Relaxed surfaces of Ca3La2Nb2Fe2As2SN6 (I4/mmm)

Miller indices refer to the conventional cell with roughly a = 4.0 Å, c = 35.6 Å. A slab's termination, or an adsorbate's site, needn't be the most stable one. Unless it was free, the lattice is the bulk crystal's, which may come from another functional.

A (001) slab (4 As, 6 Ca, 4 Fe, 4 La, 12 N, 4 Nb and 2 S atoms), relaxed in PBEsol with the first 16 atoms held:
36
Lattice="5.6437 0 0 0 5.6642 0 0 0 30.9803" pbc="T T F"
Nb 0 0 12.23
Nb 2.822 2.832 12.23
N 1.411 1.416 12.535
N 4.233 1.416 12.535
N 1.411 4.248 12.535
N 4.233 4.248 12.535
Ca 2.822 0 14.024
Ca 0 2.832 14.024
As 0 0 15.504
As 2.822 2.832 15.504
Fe 1.411 1.416 16.729
Fe 4.233 1.416 16.729
Fe 1.411 4.248 16.729
Fe 4.233 4.248 16.729
As 2.822 0 17.955
As 0 2.832 17.955
S 2.821 0 7.764
S 5.643 2.833 7.764
Ca -0.001 0 7.954
Ca 2.821 2.832 7.954
N 5.643 0 10.296
N 2.821 2.832 10.296
La 2.822 0 10.651
La 0 2.832 10.651
Ca 2.818 2.837 19.394
Ca 5.624 5.64 19.387
N 4.057 4.066 20.907
N 4.485 1.219 21.012
N 1.23 4.485 20.999
N 1.667 1.667 21.112
Nb 2.856 0.028 21.28
Nb 0.026 2.866 21.28
La 2.916 2.939 22.869
La 5.627 5.643 22.86
N 5.528 3.01 23.169
N 2.991 5.528 23.167
